Relaxed point defects in InGaAl2N4 (I-42m)

Each is one defect in a periodic cell, named by the atoms that it adds and removes. Nearby atoms may have rearranged, and its site needn't be the most stable one. Unless it was free, the lattice is the bulk crystal's, which may come from another functional.

One N vacancy (Al20Ga10In10N39, charge +3), loosely relaxed in r2SCAN:
79
Lattice="4.5638 0 9.0597 -9.1276 4.5638 0 -4.5638 -9.1276 0" pbc="T T T"
In -4.569 -0.011 0.002
Ga -6.829 2.242 0
N -10.299 -5.832 1.227
N -5.842 -5.73 1.23
N -7.933 -3.322 1.239
N -10.407 -1.265 1.242
N -3.318 1.207 1.242
N -3.346 -3.334 1.255
N -5.787 -1.224 1.253
N -1.214 -1.223 1.275
N -7.899 1.219 1.26
Al -2.305 -4.55 2.257
Al -6.9 -4.504 2.273
Al -9.134 -2.291 2.261
Al -4.57 -2.271 2.27
Al -6.843 -0.015 2.267
Al -2.293 -0.001 2.269
Al -4.517 2.227 2.273
Al -9.12 2.258 2.268
Al -4.865 -6.575 2.51
Al -11.144 -4.863 2.512
N -8.072 -5.627 3.286
N -3.509 -5.624 3.276
N -10.193 -3.508 3.284
N -5.633 -3.503 3.28
N -1.064 -3.521 3.256
N -8.087 -1.069 3.263
N -3.496 -1.059 3.28
N 1.071 -1.059 3.278
N -5.621 1.054 3.282
N -1.049 1.069 3.274
In -2.293 -6.845 4.541
In -6.853 -2.264 4.523
In -2.265 -2.28 4.515
Ga -9.139 -0.012 4.515
Ga -4.559 -0.011 4.53
Ga 0.008 0.005 4.548
Ga -9.097 -4.573 4.575
Ga -4.581 -4.518 4.563
In -6.834 2.225 4.581
In -2.328 2.281 4.59
N -3.503 -8.062 5.778
N -5.623 -5.623 5.779
N -1.066 -5.628 5.768
N -8.061 -3.493 5.793
N -3.485 -3.498 5.769
N 1.035 -3.51 5.778
N -5.628 -1.059 5.783
N -1.056 -1.056 5.767
N -3.509 1.048 5.796
N -5.623 3.503 5.797
Al -4.567 -6.849 6.797
Al -0.01 -6.836 6.77
Al -6.842 -4.563 6.78
Al -2.276 -4.563 6.787
Al -4.517 -2.261 6.753
Al -0.014 -2.278 6.792
Al -6.845 0.031 6.76
Al -2.271 -0.008 6.798
Al 2.252 -0.008 6.781
Al -4.574 2.254 6.791
N -1.219 -7.884 7.816
N -3.341 -5.788 7.791
N -5.754 -3.362 7.78
N -1.231 -3.338 7.802
N -7.935 -1.195 7.79
N -3.34 -1.221 7.81
N 1.222 -1.224 7.807
N -5.79 1.215 7.82
N -1.216 1.214 7.806
N -3.314 3.337 7.82
Ga -6.631 -2.066 8.797
In 4.413 -0.155 8.914
In -4.53 -4.572 9.048
Ga -2.313 -6.836 9.052
In -0.017 -4.522 9.058
Ga -2.277 -2.275 9.058
Ga 2.253 -2.298 9.05
In -4.527 0.023 9.055

One N vacancy (Al20Ga10In10N39, charge +1), loosely relaxed in r2SCAN:
79
Lattice="4.5638 0 9.0597 -9.1276 4.5638 0 -4.5638 -9.1276 0" pbc="T T T"
In -13.526 -4.402 0.138
N -10.318 -5.835 1.229
N -5.823 -5.741 1.228
N -7.93 -3.336 1.238
N -3.327 -3.32 1.247
N -10.411 -1.272 1.24
N -5.788 -1.225 1.246
N -1.168 -1.173 1.239
N -7.916 1.206 1.244
N -3.326 1.215 1.245
Al -9.13 2.274 2.246
Al -2.298 -4.561 2.25
Al -6.879 -4.531 2.263
Al -9.149 -2.295 2.251
Al -4.561 -2.272 2.259
Al -6.853 -0.011 2.255
Al -2.273 -0.003 2.252
Al -4.539 2.246 2.266
Al -4.74 -6.711 2.366
Al -11.286 -4.744 2.362
N -8.072 -5.628 3.276
N -3.514 -5.637 3.261
N -10.212 -3.521 3.261
N -5.626 -3.502 3.269
N -1.066 -3.514 3.258
N -8.088 -1.074 3.257
N -3.494 -1.055 3.275
N 1.064 -1.073 3.286
N -5.629 1.05 3.275
N -1.058 1.068 3.288
In -2.295 -6.855 4.532
Ga -9.121 -4.577 4.548
Ga -4.58 -4.548 4.541
In -6.853 -2.274 4.518
In -2.275 -2.283 4.519
Ga -9.133 -0.009 4.514
Ga -4.562 -0.001 4.532
Ga 0.012 0.003 4.55
In -6.832 2.252 4.563
In -2.316 2.281 4.565
N -3.489 -8.072 5.794
N -5.626 -5.628 5.778
N -1.069 -5.629 5.762
N -8.069 -3.497 5.77
N -3.499 -3.502 5.77
N 1.046 -3.513 5.777
N -5.63 -1.062 5.775
N -1.062 -1.059 5.773
N -3.52 1.063 5.802
N -5.623 3.503 5.787
Al -4.566 -6.853 6.794
Al -0.014 -6.849 6.783
Al -6.858 -4.572 6.788
Al -2.282 -4.566 6.785
Al -4.56 -2.278 6.777
Al -0.001 -2.277 6.795
Al -6.841 0.008 6.787
Al -2.288 -0.006 6.797
Al 2.307 -0.002 6.826
Al -4.567 2.303 6.832
N -1.181 -7.914 7.842
N -3.339 -5.793 7.793
N -5.78 -3.355 7.788
N -1.228 -3.341 7.798
N -7.927 -1.21 7.793
N -3.351 -1.23 7.805
N 1.225 -1.222 7.807
N -5.788 1.218 7.815
N -1.223 1.213 7.8
N -3.351 3.375 7.843
Ga -2.284 -6.854 9.04
In -4.555 -4.577 9.039
Ga -6.856 -2.287 8.986
Ga -2.297 2.259 9.04
In 0.006 -4.528 9.051
Ga -2.284 -2.282 9.053
Ga 2.315 -2.244 9.058
In -4.58 -0.02 9.056
In -0.001 -0.004 9.057

One N vacancy (Al20Ga10In10N39, charge -1), loosely relaxed in r2SCAN:
79
Lattice="4.5638 0 9.0597 -9.1276 4.5638 0 -4.5638 -9.1276 0" pbc="T T T"
In -9.145 -0.008 0.004
In -4.552 -0.006 0.005
Ga -11.675 -2.184 0.15
In -13.4 -4.521 0.226
N -10.248 -5.907 1.222
N -5.898 -5.689 1.229
N -7.946 -3.318 1.242
N -3.341 -3.323 1.238
N -1.196 -1.229 1.247
N -7.904 1.208 1.25
N -10.357 -1.205 1.269
N -5.788 -1.225 1.25
N -3.301 1.187 1.253
Al -4.568 -6.638 2.169
Al -11.395 -4.79 2.205
Al -9.168 -2.285 2.249
Al -2.224 -0.008 2.245
Al -2.302 -4.554 2.257
Al -6.901 -4.516 2.269
Al -4.556 -2.276 2.26
Al -6.856 -0.014 2.264
Al -4.507 2.223 2.272
Al -9.128 2.269 2.259
N -10.267 -3.561 3.193
N -0.965 1.115 3.206
N -8.07 -5.633 3.289
N -3.509 -5.569 3.32
N -5.638 -3.484 3.283
N -1.072 -3.507 3.281
N -8.091 -1.074 3.278
N -3.472 -1.061 3.27
N 1.065 -1.121 3.326
N -5.615 1.031 3.28
In -2.306 -6.868 4.496
In -6.808 -6.844 4.518
Ga -9.16 -4.581 4.509
Ga -0.02 -4.571 4.531
In -6.863 -2.269 4.541
In -2.284 -2.29 4.545
Ga -4.54 -0.018 4.523
Ga 0.026 0.009 4.523
Ga -4.578 -4.529 4.563
In -6.825 2.248 4.554
N -8.098 -3.51 5.747
N -3.477 -8.077 5.803
N -5.622 -5.613 5.796
N -1.095 -5.644 5.764
N -3.528 -3.474 5.825
N 1.044 -3.5 5.773
N -5.62 -1.053 5.773
N -1.057 -1.049 5.769
N -3.486 1.053 5.756
N -5.624 3.497 5.782
Al -4.559 -6.85 6.799
Al -0.013 -6.857 6.791
Al -6.877 -4.555 6.806
Al -2.295 -4.566 6.798
Al -4.615 -2.269 6.841
Al 0 -2.274 6.792
Al -6.846 0.012 6.771
Al -2.283 -0.004 6.79
Al 2.329 -0.003 6.844
Al -4.548 2.283 6.788
N -7.936 -1.176 7.704
N -3.345 -5.792 7.806
N -1.227 -3.335 7.799
N -3.351 -1.214 7.808
N 1.228 -1.226 7.805
N -5.779 1.218 7.79
N -1.209 1.198 7.798
N -3.327 3.309 7.761
N -1.135 -7.951 7.888
N -5.885 -3.295 7.874
In -4.602 -4.552 9.042
In 0.01 -4.575 9.048
Ga -2.287 2.267 9.036
Ga -2.266 -6.858 9.054
Ga -2.291 -2.282 9.055
Ga 2.313 -2.262 9.053

One N vacancy (Al20Ga10In10N39, charge +2, atomic moments summing to 0.5 μB), loosely relaxed in r2SCAN:
79
Lattice="4.5638 0 9.0597 -9.1276 4.5638 0 -4.5638 -9.1276 0" pbc="T T T"
In -13.653 -4.528 0.03
N -10.31 -5.835 1.226
N -5.833 -5.736 1.227
N -7.931 -3.33 1.238
N -10.409 -1.268 1.241
N -5.788 -1.225 1.249
N -3.323 1.211 1.244
N -3.336 -3.326 1.252
N -1.19 -1.199 1.254
N -7.909 1.211 1.251
Al -2.304 -4.556 2.254
Al -6.888 -4.519 2.269
Al -9.141 -2.295 2.256
Al -4.566 -2.271 2.265
Al -6.849 -0.013 2.261
Al -2.284 -0.006 2.258
Al -4.53 2.236 2.271
Al -9.129 2.263 2.257
Al -4.803 -6.647 2.435
Al -11.222 -4.802 2.432
N -8.073 -5.628 3.281
N -3.513 -5.633 3.268
N -10.204 -3.516 3.271
N -5.629 -3.503 3.275
N -1.067 -3.52 3.257
N -8.088 -1.073 3.259
N -3.495 -1.056 3.279
N 1.065 -1.07 3.283
N -5.626 1.051 3.279
N -1.056 1.064 3.283
In -2.294 -6.851 4.536
In -6.853 -2.269 4.521
In -2.27 -2.282 4.516
Ga -9.136 -0.011 4.515
Ga -4.561 -0.004 4.533
Ga -9.111 -4.577 4.56
Ga -4.581 -4.535 4.551
Ga 0.012 0.002 4.552
In -6.832 2.24 4.573
In -2.323 2.28 4.576
N -3.492 -8.069 5.789
N -5.624 -5.628 5.777
N -1.069 -5.629 5.764
N -8.066 -3.496 5.78
N -3.493 -3.501 5.768
N 1.041 -3.512 5.777
N -5.629 -1.06 5.779
N -1.06 -1.058 5.77
N -3.516 1.058 5.802
N -5.623 3.503 5.792
Al -4.566 -6.853 6.795
Al -0.014 -6.843 6.774
Al -6.85 -4.57 6.781
Al -2.279 -4.565 6.785
Al -4.538 -2.269 6.764
Al -0.007 -2.277 6.794
Al -6.84 0.022 6.773
Al -2.28 -0.007 6.797
Al 2.286 -0.007 6.811
Al -4.573 2.286 6.817
N -1.198 -7.9 7.831
N -3.341 -5.791 7.791
N -5.765 -3.362 7.78
N -1.23 -3.34 7.799
N -7.934 -1.199 7.786
N -3.346 -1.225 7.808
N 1.223 -1.224 7.807
N -5.789 1.217 7.819
N -1.219 1.212 7.803
N -3.333 3.359 7.833
Ga -6.74 -2.171 8.881
Ga -2.3 -6.846 9.043
In -4.542 -4.575 9.044
Ga -2.283 2.249 9.047
In -0.005 -4.522 9.054
Ga -2.281 -2.279 9.055
Ga 2.288 -2.267 9.055
In -4.556 0.001 9.054
In -0.002 -0.009 9.059

One Ga vacancy (Al20Ga9In10N40, charge -3), loosely relaxed in r2SCAN:
79
Lattice="4.5638 0 9.0597 -9.1276 4.5638 0 -4.5638 -9.1276 0" pbc="T T T"
Ga -2.281 -2.295 -0.001
In -9.139 -0.006 0
Ga -6.846 2.287 0.018
In 0.009 -0.007 0.051
N -10.316 -5.769 1.223
N -5.786 -5.749 1.227
N -12.438 -3.315 1.226
N -1.238 -1.251 1.23
N -7.911 1.187 1.226
N -3.389 1.222 1.205
N -3.339 -3.358 1.259
N -7.911 -3.329 1.275
N -10.356 -1.219 1.258
N -5.783 -1.226 1.252
Al -2.277 0.017 2.238
Al -4.583 -6.866 2.256
Al -11.423 -4.576 2.261
Al -6.849 -4.577 2.275
Al -2.287 -4.571 2.291
Al -9.143 -2.279 2.284
Al -4.553 -2.283 2.268
Al -6.843 0.011 2.269
Al -9.111 2.297 2.265
Al -4.567 2.282 2.268
N -1.12 1.105 3.103
N -8.009 3.449 3.116
N -8.053 -5.642 3.295
N -3.505 -5.639 3.277
N -10.186 -3.505 3.28
N -5.621 -3.506 3.278
N -1.063 -3.504 3.271
N -8.068 -1.058 3.282
N -3.505 -1.06 3.264
N -5.639 1.072 3.29
Ga -9.131 -4.59 4.526
Ga -4.549 -4.573 4.536
Ga -0.018 -4.558 4.536
In -6.848 -2.286 4.526
In -2.176 -2.168 4.546
Ga -4.562 0.018 4.515
In -2.173 2.164 4.503
In -6.949 2.391 4.505
In -2.389 -6.962 4.564
N -5.627 -5.628 5.785
N -1.069 -5.638 5.763
N -8.068 -3.507 5.778
N -3.491 -3.489 5.752
N 1.058 -3.498 5.781
N -5.624 -1.06 5.769
N -3.507 1.057 5.788
N -5.627 3.503 5.797
N -1.121 -1.111 5.941
N -3.446 -8.014 5.959
Al -4.55 -6.861 6.807
Al -0.014 -6.85 6.787
Al -6.851 -4.581 6.785
Al -2.281 -4.561 6.774
Al -4.551 -2.286 6.772
Al -0.021 -2.262 6.796
Al -6.845 0.014 6.77
Al -2.274 -0.019 6.802
Al 2.27 0.016 6.816
Al -4.562 2.283 6.782
N -3.34 -5.74 7.824
N -1.22 -3.376 7.831
N -5.785 -3.341 7.786
N 1.236 -1.252 7.829
N -7.895 -1.216 7.783
N -3.383 -1.239 7.837
N -5.783 1.209 7.799
N -1.253 1.239 7.826
N -3.349 3.345 7.816
N -1.176 -7.907 7.854
Ga -6.84 -2.274 9.04
In -0.013 -0.007 9.013
Ga -2.288 -6.836 9.056
In 0.012 -4.569 9.053
In -4.554 -4.542 9.058
Ga -2.282 -2.291 9.056

One Ga vacancy (Al20Ga9In10N40, charge -2, atomic moments summing to 0.7 μB), loosely relaxed in r2SCAN:
79
Lattice="4.5638 0 9.0597 -9.1276 4.5638 0 -4.5638 -9.1276 0" pbc="T T T"
Ga -6.846 -2.29 0.003
Ga -2.28 -2.305 0.001
In -9.134 -0.002 0.003
In 0.008 -0.006 0.038
Ga -6.851 2.294 0.023
N -10.32 -5.767 1.232
N -5.783 -5.767 1.236
N -12.434 -3.317 1.217
N -1.241 -1.248 1.225
N -7.913 1.201 1.238
N -3.378 1.224 1.217
N -3.342 -3.362 1.259
N -7.91 -3.337 1.273
N -10.352 -1.218 1.255
N -5.784 -1.223 1.255
Al -4.554 -6.862 2.245
Al -2.291 -0.003 2.226
Al -11.41 -4.558 2.251
Al -6.846 -4.578 2.274
Al -2.286 -4.574 2.289
Al -9.139 -2.278 2.282
Al -4.559 -2.289 2.268
Al -0.003 -2.267 2.257
Al -6.846 0.012 2.271
Al -4.567 2.284 2.269
N -1.118 1.1 3.094
N -8.023 3.47 3.109
N -8.046 -5.649 3.297
N -3.5 -5.646 3.283
N -10.182 -3.506 3.282
N -5.621 -3.512 3.279
N -1.065 -3.5 3.274
N -8.068 -1.056 3.282
N -3.508 -1.06 3.264
N -5.645 1.081 3.292
Ga -9.127 -4.589 4.529
Ga -4.545 -4.569 4.534
Ga -0.019 -4.562 4.534
In -6.847 -2.286 4.525
In -2.193 -2.179 4.537
Ga -4.566 0.02 4.515
In -2.183 2.179 4.51
In -6.946 2.388 4.504
In -2.379 -6.963 4.564
N -5.622 -5.629 5.783
N -1.076 -5.644 5.761
N -8.068 -3.508 5.778
N -3.482 -3.485 5.753
N 1.056 -3.495 5.776
N -5.621 -1.059 5.767
N -3.505 1.062 5.782
N -5.631 3.5 5.792
N -3.463 -8.035 5.962
N -1.121 -1.101 5.95
Al -4.567 -6.857 6.819
Al -0.013 -6.851 6.786
Al -6.849 -4.578 6.785
Al -2.28 -4.563 6.776
Al -4.549 -2.282 6.772
Al 0.002 -2.269 6.807
Al -6.844 0.011 6.767
Al -2.288 0.008 6.818
Al 2.276 -0.003 6.826
Al -4.564 2.283 6.783
N -1.187 -7.909 7.845
N -3.339 -5.75 7.819
N -1.22 -3.364 7.824
N -5.779 -3.341 7.784
N 1.236 -1.252 7.839
N -7.898 -1.214 7.781
N -3.369 -1.233 7.831
N -5.783 1.207 7.798
N -1.253 1.241 7.838
N -3.349 3.345 7.813
Ga -6.834 -2.271 9.033
In -0.014 -0.005 9.026
Ga -2.287 -6.839 9.054
In 0.006 -4.573 9.052
In -4.552 -4.546 9.056

One Al vacancy (Al19Ga10In10N40, charge -3), loosely relaxed in r2SCAN:
79
Lattice="4.5638 0 9.0597 -9.1276 4.5638 0 -4.5638 -9.1276 0" pbc="T T T"
Ga -6.879 -6.837 0.004
Ga -11.385 -2.299 0.014
In -4.546 -9.04 0.093
In -4.583 -4.67 0.111
N -6.04 -5.648 1.139
N -12.232 -3.489 1.138
N -10.281 -5.844 1.243
N -7.975 -3.28 1.244
N -3.345 -3.323 1.23
N -10.337 -1.166 1.247
N -5.803 -1.226 1.239
N -1.213 -1.246 1.231
N -7.878 1.232 1.242
N -3.356 1.164 1.247
Al -11.349 -4.588 2.247
Al -6.913 -4.541 2.246
Al -2.257 -4.506 2.28
Al -4.601 -2.32 2.254
Al -9.163 -2.249 2.271
Al -2.307 -0.064 2.277
Al -6.844 -0.001 2.264
Al -4.532 2.249 2.268
Al -9.087 2.316 2.256
N -8.096 -5.628 3.297
N -10.164 -3.502 3.295
N -5.683 -3.494 3.277
N -0.991 -3.442 3.274
N -3.565 -1.133 3.275
N -8.072 -1.042 3.287
N -5.616 1.04 3.285
N -8.006 3.488 3.282
N -3.351 -5.387 3.395
N -1.213 0.806 3.398
In -6.757 -6.864 4.417
In -2.365 -6.831 4.436
Ga -9.129 -4.56 4.547
Ga -0.02 -4.559 4.543
Ga -4.546 -4.536 4.515
In -6.858 -2.272 4.543
In -2.269 -2.281 4.527
Ga -4.54 -0.008 4.534
Ga -0.012 -0.032 4.515
In -6.83 2.267 4.544
N -3.502 -8.082 5.764
N -5.637 -5.615 5.752
N -1.061 -5.64 5.782
N -8.071 -3.496 5.796
N -3.493 -3.461 5.813
N 1.071 -3.512 5.795
N -1.043 -1.105 5.831
N -5.629 -1.049 5.789
N -3.5 1.075 5.775
N -5.625 3.504 5.794
Al -4.578 -6.848 6.745
Al -0.014 -6.841 6.807
Al -6.843 -4.565 6.794
Al -2.284 -4.575 6.793
Al -4.55 -2.265 6.792
Al -0.001 -2.315 6.825
Al -6.853 -0.009 6.816
Al -2.274 0.004 6.767
Al 2.283 0.012 6.794
Al -4.544 2.291 6.794
N -3.386 -5.803 7.749
N -1.23 -7.91 7.817
N -1.207 -3.371 7.826
N -5.751 -3.334 7.762
N -7.901 -1.228 7.82
N -3.336 -1.2 7.803
N 1.228 -1.225 7.8
N -5.778 1.22 7.798
N -1.22 1.219 7.785
N -3.348 3.35 7.807
In -4.559 -4.567 9.043
Ga -2.288 -2.303 9.045
Ga 2.287 -2.283 9.049
In -0.013 -0.01 9.042
Ga -2.268 2.302 9.042
In -4.548 0.018 9.057

One Al vacancy (Al19Ga10In10N40, charge -2, atomic moments summing to 0.7 μB), loosely relaxed in r2SCAN:
79
Lattice="4.5638 0 9.0597 -9.1276 4.5638 0 -4.5638 -9.1276 0" pbc="T T T"
Ga -11.387 -2.292 0.015
In -4.544 -9.061 0.068
In -4.563 -4.645 0.087
N -6.036 -5.635 1.123
N -12.25 -3.491 1.142
N -10.288 -5.839 1.243
N -7.964 -3.29 1.243
N -3.342 -3.323 1.234
N -10.338 -1.172 1.246
N -5.799 -1.226 1.242
N -1.212 -1.242 1.232
N -7.88 1.23 1.242
N -3.354 1.171 1.246
Al -11.349 -4.593 2.254
Al -6.916 -4.526 2.266
Al -2.25 -4.506 2.272
Al -9.158 -2.252 2.269
Al -4.595 -2.313 2.257
Al -2.318 -0.07 2.256
Al -6.844 -0.002 2.264
Al -4.539 2.25 2.269
Al -9.088 2.31 2.255
N -8.09 -5.629 3.294
N -10.165 -3.503 3.292
N -5.674 -3.495 3.281
N -0.996 -3.448 3.274
N -3.551 -1.123 3.28
N 1.115 -1.073 3.282
N -8.071 -1.047 3.285
N -5.616 1.04 3.284
N -3.355 -5.398 3.389
N -1.23 0.818 3.41
In -2.349 -6.832 4.446
In -6.785 -6.846 4.458
Ga -9.13 -4.56 4.547
Ga -0.016 -4.561 4.54
Ga -4.551 -4.535 4.521
In -6.856 -2.269 4.545
In -2.273 -2.293 4.528
Ga -4.548 -0.011 4.535
Ga 0.01 -0.032 4.521
In -6.832 2.263 4.544
N -3.501 -8.076 5.764
N -5.632 -5.612 5.76
N -1.061 -5.64 5.781
N -8.071 -3.498 5.794
N -3.493 -3.468 5.813
N 1.068 -3.514 5.793
N -5.627 -1.051 5.79
N -1.05 -1.097 5.812
N -3.5 1.07 5.772
N -5.625 3.502 5.79
Al -4.575 -6.847 6.753
Al -0.011 -6.844 6.805
Al -6.845 -4.562 6.798
Al -2.282 -4.576 6.792
Al -4.552 -2.267 6.795
Al 0.002 -2.31 6.815
Al -6.85 -0.008 6.812
Al -2.276 0.004 6.772
Al 2.282 0.007 6.791
Al -4.549 2.288 6.793
N -1.228 -7.913 7.815
N -3.378 -5.798 7.764
N -1.208 -3.368 7.826
N -5.758 -3.333 7.771
N -7.903 -1.228 7.821
N -3.332 -1.205 7.803
N 1.226 -1.224 7.799
N -5.778 1.219 7.799
N -1.218 1.219 7.785
N -3.345 3.345 7.804
In -4.567 -4.562 9.045
Ga -2.287 -2.296 9.048
Ga 2.288 -2.282 9.045
In -0.016 -0.013 9.041
Ga -2.269 2.297 9.044
Ga -2.322 -6.858 9.05
In -4.546 0.015 9.055

One In vacancy (Al20Ga10In9N40, charge -3), relaxed in r2SCAN:
79
Lattice="4.5638 0 9.0597 -9.1276 4.5638 0 -4.5638 -9.1276 0" pbc="T T T"
In -4.554 -4.588 -0.001
Ga -11.475 -2.345 0.027
Ga -2.214 -2.22 0.026
In -9.133 0.02 0
N -3.352 -3.355 1.241
N -7.904 -3.345 1.246
N -10.333 -1.211 1.24
N -5.781 -1.22 1.241
N -3.31 -7.871 1.303
N -10.348 -5.791 1.259
N -5.793 -5.788 1.251
N -1.255 -1.253 1.303
N -7.895 1.224 1.25
N -3.342 1.226 1.257
Al -4.547 -6.897 2.22
Al -11.461 -4.544 2.216
Al -0.014 -2.228 2.211
Al -2.231 -0.016 2.217
Al -6.844 -4.579 2.256
Al -2.279 -4.568 2.254
Al -9.138 -2.284 2.258
Al -4.555 -2.285 2.252
Al -6.845 0.009 2.251
Al -4.561 2.281 2.256
N -8.061 -5.63 3.282
N -3.504 -5.614 3.282
N -10.172 -3.512 3.28
N -5.628 -3.501 3.269
N -1.045 -3.517 3.272
N -8.053 -1.066 3.268
N -3.521 -1.059 3.277
N 1.066 -1.069 3.287
N -5.626 1.058 3.275
N -1.072 1.068 3.292
In -2.282 -6.858 4.524
Ga -9.127 -4.564 4.538
Ga -4.559 -4.564 4.525
In -6.849 -2.289 4.534
In -2.27 -2.279 4.493
Ga -9.125 -0.005 4.522
Ga -4.562 -0.001 4.528
Ga 0.001 0.002 4.516
In -6.842 2.293 4.528
In -2.279 2.281 4.554
N -3.514 -8.075 5.77
N -5.611 -5.608 5.777
N -1.054 -5.615 5.768
N -8.059 -3.498 5.768
N -3.496 -3.486 5.775
N 1.066 -3.506 5.776
N -5.628 -1.061 5.781
N -1.063 -1.071 5.777
N -3.514 1.046 5.779
N -5.625 3.497 5.769
Al -0.022 -6.898 6.836
Al -4.561 -6.845 6.794
Al -6.895 -4.581 6.843
Al -2.283 -4.574 6.789
Al -4.571 -2.284 6.8
Al 0.011 -2.281 6.795
Al -6.847 -0.001 6.806
Al -2.28 0.006 6.794
Al 2.332 0.02 6.835
Al -4.544 2.334 6.842
N -1.252 -7.878 7.753
N -3.35 -5.774 7.809
N -5.784 -3.335 7.804
N -1.216 -3.35 7.804
N -7.902 -1.227 7.795
N -3.341 -1.221 7.807
N 1.227 -1.233 7.799
N -5.788 1.22 7.799
N -1.207 1.207 7.809
N -3.304 3.307 7.753
Ga -2.218 -6.914 9.028
Ga -2.34 2.344 9.028
In -4.581 -4.575 9.055
Ga -2.277 -2.287 9.053
In 0.026 0.008 9.05

One In vacancy (Al20Ga10In9N40, charge -2, atomic moments summing to 0.7 μB), loosely relaxed in r2SCAN:
79
Lattice="4.5638 0 9.0597 -9.1276 4.5638 0 -4.5638 -9.1276 0" pbc="T T T"
In -4.547 -4.58 0
Ga -11.466 -2.348 0.012
Ga -2.226 -2.228 0.002
N -5.787 -5.787 1.249
N -7.903 -3.346 1.246
N -3.337 -3.339 1.241
N -10.346 -1.223 1.239
N -5.781 -1.219 1.241
N -7.899 1.223 1.245
N -3.311 -7.881 1.307
N -10.349 -5.792 1.257
N -1.264 -1.249 1.311
N -3.344 1.229 1.255
Al -4.559 -6.888 2.233
Al -11.447 -4.56 2.231
Al -2.25 0.01 2.239
Al -9.121 2.325 2.226
Al -6.842 -4.575 2.258
Al -2.278 -4.567 2.253
Al -9.138 -2.289 2.257
Al -4.554 -2.279 2.254
Al -6.846 0.007 2.25
Al -4.563 2.283 2.259
N -8.06 -5.63 3.28
N -3.503 -5.618 3.275
N -10.178 -3.514 3.277
N -5.621 -3.501 3.265
N -1.05 -3.506 3.268
N -8.058 -1.066 3.264
N -3.508 -1.057 3.276
N 1.066 -1.068 3.292
N -5.625 1.055 3.274
N -1.071 1.071 3.298
In -2.283 -6.856 4.521
Ga -9.125 -4.565 4.533
Ga -4.558 -4.565 4.523
In -6.844 -2.288 4.526
In -2.274 -2.279 4.509
Ga -9.126 -0.007 4.519
Ga -4.561 0.002 4.53
Ga 0.001 0.003 4.524
In -6.843 2.285 4.529
In -2.28 2.287 4.556
N -3.508 -8.071 5.776
N -5.61 -5.607 5.78
N -1.054 -5.627 5.771
N -8.055 -3.499 5.763
N -3.494 -3.495 5.777
N 1.062 -3.509 5.776
N -5.626 -1.063 5.778
N -1.063 -1.065 5.782
N -3.515 1.056 5.782
N -5.627 3.498 5.765
Al -4.562 -6.844 6.794
Al -6.882 -4.57 6.831
Al -2.278 -4.577 6.791
Al -9.129 -2.329 6.824
Al -4.567 -2.285 6.796
Al 0.006 -2.284 6.793
Al -6.847 -0.004 6.801
Al -2.284 0.009 6.795
Al 2.315 0.001 6.818
Al -4.554 2.331 6.833
N -1.261 -7.88 7.746
N -3.339 -5.787 7.811
N -1.215 -3.352 7.805
N -5.777 -3.34 7.805
N -7.9 -1.23 7.799
N -3.341 -1.222 7.806
N 1.22 -1.23 7.8
N -5.788 1.22 7.798
N -1.217 1.218 7.809
N -3.309 3.32 7.753
Ga -2.226 -6.905 9.044
Ga -2.337 2.343 9.035
In -4.575 -4.578 9.056
Ga -2.278 -2.287 9.053
In -4.572 0.012 9.056
In 0.014 0.012 9.05

One interstitial N atom (Al20Ga10In10N41, charge +1, atomic moments summing to 1.4 μB), loosely relaxed in r2SCAN:
81
Lattice="4.5638 0 9.0597 -9.1276 4.5638 0 -4.5638 -9.1276 0" pbc="T T T"
Ga -6.857 -6.842 0.012
In -4.567 -4.571 0.013
Ga -2.307 -2.293 0.006
In -9.108 0.012 0
In -4.56 -0.007 0.002
N -12.132 -3.659 0.763
N -10.291 -5.839 1.239
N -7.929 -3.325 1.237
N -10.382 -1.231 1.227
N -5.788 -1.221 1.247
N -7.894 1.227 1.243
N -5.841 -5.737 1.271
N -3.356 -3.341 1.254
N -1.214 -1.212 1.261
N -3.328 1.21 1.251
N -3.52 -7.758 1.836
Al -9.138 -2.277 2.25
Al -11.285 -4.703 2.34
Al -2.305 -4.555 2.264
Al -6.899 -4.514 2.283
Al -4.577 -2.278 2.269
Al -6.844 -0.005 2.261
Al -2.289 0.009 2.28
Al -9.117 2.271 2.259
Al -4.533 2.252 2.275
Al -4.809 -6.638 2.514
N -8.079 -5.62 3.297
N -3.534 -5.54 3.343
N -10.176 -3.509 3.277
N -5.648 -3.485 3.29
N -1.054 -3.512 3.255
N -8.08 -1.061 3.264
N -3.501 -1.072 3.272
N 1.071 -1.076 3.276
N -5.62 1.051 3.278
N -1.148 1.085 3.361
In -2.295 -6.836 4.506
In -6.863 -2.261 4.538
In -2.254 -2.278 4.508
Ga -9.133 -0.004 4.516
Ga -4.564 -0.019 4.515
Ga -0.002 0.008 4.527
In -6.841 2.259 4.543
Ga -9.129 -4.558 4.553
Ga -4.576 -4.49 4.581
In -2.353 2.303 4.617
N -3.502 -8.059 5.761
N -5.614 -5.614 5.784
N -1.058 -5.63 5.768
N -8.07 -3.5 5.79
N -3.459 -3.477 5.779
N 1.051 -3.506 5.773
N -5.624 -1.053 5.778
N -1.046 -1.065 5.775
N -3.526 1.02 5.794
N -5.627 3.498 5.79
Al -4.555 -6.845 6.787
Al -0.007 -6.843 6.783
Al -6.832 -4.561 6.775
Al -2.268 -4.565 6.79
Al -4.508 -2.259 6.753
Al -0.001 -2.286 6.795
Al -6.847 0.019 6.773
Al -2.266 -0.01 6.791
Al 2.256 0.003 6.771
Al -4.576 2.24 6.774
N -5.702 -3.349 7.715
N -3.316 3.288 7.748
N -1.235 -7.893 7.804
N -3.329 -5.791 7.8
N -1.212 -3.353 7.813
N -7.911 -1.209 7.788
N -3.327 -1.214 7.81
N 1.225 -1.221 7.805
N -5.794 1.218 7.819
N -1.204 1.213 7.795
Ga -6.668 -2.181 8.844
In -4.673 4.408 8.883
In -4.552 -4.567 9.041
Ga -2.26 2.266 9.043
Ga -2.276 -2.284 9.053
